Relaxed surfaces of GeTiNi2 (P63/mmc)

Miller indices refer to the conventional cell with roughly a = 3.9 Å, c = 7.7 Å. A slab's termination, or an adsorbate's site, needn't be the most stable one. Unless it was free, the lattice is the bulk crystal's, which may come from another functional.

A (11-20) slab (8 Ge, 16 Ni and 8 Ti atoms), relaxed in RPBE:
32
Lattice="6.9637 0 0 0 7.7829 0 0 0 20.7308" pbc="T T F"
Ge 0 0 7.232
Ge 0 3.891 7.232
Ni 4.639 0.68 7.404
Ni 4.639 3.212 7.404
Ni 2.325 4.571 7.404
Ni 2.325 7.103 7.404
Ti 2.345 1.946 7.533
Ti 4.619 5.837 7.533
Ge 3.482 0 9.342
Ti 5.8 1.946 9.327
Ge 3.482 3.891 9.342
Ti 1.163 5.837 9.327
Ni 1.127 0.679 9.38
Ni 1.127 3.212 9.38
Ni 5.837 4.571 9.38
Ni 5.837 7.104 9.38
Ge 0 0 11.388
Ni 4.609 0.679 11.351
Ti 2.318 1.946 11.403
Ni 4.609 3.212 11.351
Ge 0 3.891 11.388
Ni 2.355 4.571 11.351
Ti 4.645 5.837 11.403
Ni 2.355 7.104 11.351
Ti 5.827 1.946 13.197
Ti 1.137 5.837 13.197
Ni 1.157 0.68 13.326
Ni 1.157 3.212 13.326
Ni 5.807 4.571 13.326
Ni 5.807 7.103 13.326
Ge 3.482 0 13.499
Ge 3.482 3.891 13.499

A (11-20) slab with H added as an adsorbate (8 Ge, 1 H, 16 Ni and 8 Ti atoms), relaxed in RPBE with the first 16 atoms held:
33
Lattice="6.9637 0 0 0 7.7829 0 0 0 20.7308" pbc="T T F"
Ge 0 0 5.982
Ge 0 3.891 5.982
Ni 4.639 0.68 6.154
Ni 4.639 3.212 6.154
Ni 2.325 4.571 6.154
Ni 2.325 7.103 6.154
Ti 2.345 1.946 6.283
Ti 4.619 5.837 6.283
Ge 3.482 0 8.092
Ni 1.127 0.679 8.13
Ti 5.8 1.946 8.077
Ni 1.127 3.212 8.13
Ge 3.482 3.891 8.092
Ni 5.837 4.571 8.13
Ti 1.163 5.837 8.077
Ni 5.837 7.104 8.13
Ni 4.638 0.673 10.11
Ni 4.615 3.208 10.101
Ge 0.003 3.914 10.136
Ni 2.355 4.567 10.096
Ti 4.637 5.847 10.148
Ni 2.346 7.102 10.112
Ge 0.008 7.769 10.121
Ti 2.319 1.929 10.152
Ti 5.841 1.966 11.951
Ti 1.128 5.829 11.983
Ni 1.152 0.656 12.111
Ni 1.156 3.213 12.074
Ni 5.802 4.552 12.079
Ni 5.822 7.132 12.112
Ge 3.477 3.898 12.243
Ge 3.498 7.78 12.233
H 0.238 7.348 13.097

A (11-20) slab with H added as an adsorbate (8 Ge, 1 H, 16 Ni and 8 Ti atoms), relaxed in RPBE with the first 16 atoms held:
33
Lattice="6.9637 0 0 0 7.7829 0 0 0 20.7308" pbc="T T F"
Ge 0 0 5.982
Ge 0 3.891 5.982
Ni 4.639 0.68 6.154
Ni 4.639 3.212 6.154
Ni 2.325 4.571 6.154
Ni 2.325 7.103 6.154
Ti 2.345 1.946 6.283
Ti 4.619 5.837 6.283
Ge 3.482 0 8.092
Ni 1.127 0.679 8.13
Ti 5.8 1.946 8.077
Ni 1.127 3.212 8.13
Ge 3.482 3.891 8.092
Ni 5.837 4.571 8.13
Ti 1.163 5.837 8.077
Ni 5.837 7.104 8.13
Ni 4.621 0.669 10.123
Ti 2.311 1.946 10.13
Ni 4.621 3.223 10.123
Ge 6.963 3.907 10.133
Ni 2.356 4.569 10.097
Ti 4.611 5.837 10.108
Ni 2.356 7.105 10.097
Ge 6.963 7.767 10.133
Ti 1.152 5.837 11.946
Ti 5.848 1.946 11.969
Ni 1.153 0.682 12.06
Ni 1.153 3.21 12.06
Ni 5.796 4.548 12.101
Ni 5.796 7.127 12.101
Ge 3.467 0.032 12.248
Ge 3.467 3.859 12.248
H 6.351 5.837 13.021

A (11-20) slab with OH added as an adsorbate (8 Ge, 1 H, 16 Ni, 1 O and 8 Ti atoms), relaxed in RPBE with the first 16 atoms held:
34
Lattice="6.9637 0 0 0 7.7829 0 0 0 20.7308" pbc="T T F"
Ge 0 0 5.982
Ge 0 3.891 5.982
Ni 4.639 0.68 6.154
Ni 4.639 3.212 6.154
Ni 2.325 4.571 6.154
Ni 2.325 7.103 6.154
Ti 2.345 1.946 6.283
Ti 4.619 5.837 6.283
Ge 3.482 0 8.092
Ni 1.127 0.679 8.13
Ti 5.8 1.946 8.077
Ni 1.127 3.212 8.13
Ge 3.482 3.891 8.092
Ni 5.837 4.571 8.13
Ti 1.163 5.837 8.077
Ni 5.837 7.104 8.13
Ni 4.636 0.683 10.063
Ti 2.301 1.946 10.135
Ni 4.635 3.209 10.063
Ge 0.015 3.951 10.138
Ni 2.365 4.574 10.129
Ni 2.366 7.102 10.13
Ge 0.016 7.724 10.138
Ti 4.614 5.838 10.15
Ti 5.817 1.946 11.916
Ni 1.161 0.704 12.044
Ni 1.161 3.189 12.043
Ni 5.782 4.575 12.052
Ni 5.784 7.102 12.052
Ge 3.517 0.16 12.197
Ge 3.515 3.733 12.197
Ti 1.063 5.838 12.268
O 1.412 5.837 14.062
H 0.825 5.848 14.833

A (11-20) slab with OH added as an adsorbate (8 Ge, 1 H, 16 Ni, 1 O and 8 Ti atoms), relaxed in RPBE with the first 16 atoms held:
34
Lattice="6.9637 0 0 0 7.7829 0 0 0 20.7308" pbc="T T F"
Ge 0 0 5.982
Ge 0 3.891 5.982
Ni 4.639 0.68 6.154
Ni 4.639 3.212 6.154
Ni 2.325 4.571 6.154
Ni 2.325 7.103 6.154
Ti 2.345 1.946 6.283
Ti 4.619 5.837 6.283
Ge 3.482 0 8.092
Ni 1.127 0.679 8.13
Ti 5.8 1.946 8.077
Ni 1.127 3.212 8.13
Ge 3.482 3.891 8.092
Ni 5.837 4.571 8.13
Ti 1.163 5.837 8.077
Ni 5.837 7.104 8.13
Ge 6.947 0.121 10.142
Ni 4.587 0.68 10.081
Ti 2.345 1.946 10.084
Ni 4.587 3.211 10.081
Ge 6.947 3.77 10.142
Ni 2.323 4.554 10.15
Ti 4.63 5.837 10.127
Ni 2.323 7.12 10.15
Ti 1.086 5.837 11.916
Ni 5.77 4.605 12.011
Ni 5.77 7.07 12.011
Ti 5.765 1.946 12.061
Ni 1.167 0.612 12.153
Ni 1.167 3.28 12.153
Ge 3.515 0.156 12.262
Ge 3.515 3.736 12.262
O 0.283 1.946 13.439
H 0.468 1.946 14.39
